Relaxed surfaces of Ti4CdC3 (P63/mmc)

Miller indices refer to the conventional cell with roughly a = 3.1 Å, c = 24.1 Å. A slab's termination, or an adsorbate's site, needn't be the most stable one. Unless it was free, the lattice is the bulk crystal's, which may come from another functional.

A (0001) slab with Cd beyond the crystal's formula (C6Cd3Ti8), relaxed in r2SCAN:
17
Lattice="3.0896 0 0 -1.5448 2.6756 0 0 0 38.9796" pbc="T T F"
Cd 1.545 0.892 7.39
Ti 0 0 9.837
C 0 1.784 10.867
Ti 1.545 0.892 12.227
C 0 0 13.422
Ti 0 1.784 14.616
C 1.545 0.892 15.972
Ti 0 0 17.007
Cd 0 1.784 19.49
Ti 0 0 21.973
C 1.545 0.892 23.008
Ti 0 1.784 24.364
C 0 0 25.557
Ti 1.545 0.892 26.752
C 0 1.784 28.112
Ti 0 0 29.142
Cd 1.545 0.892 31.589
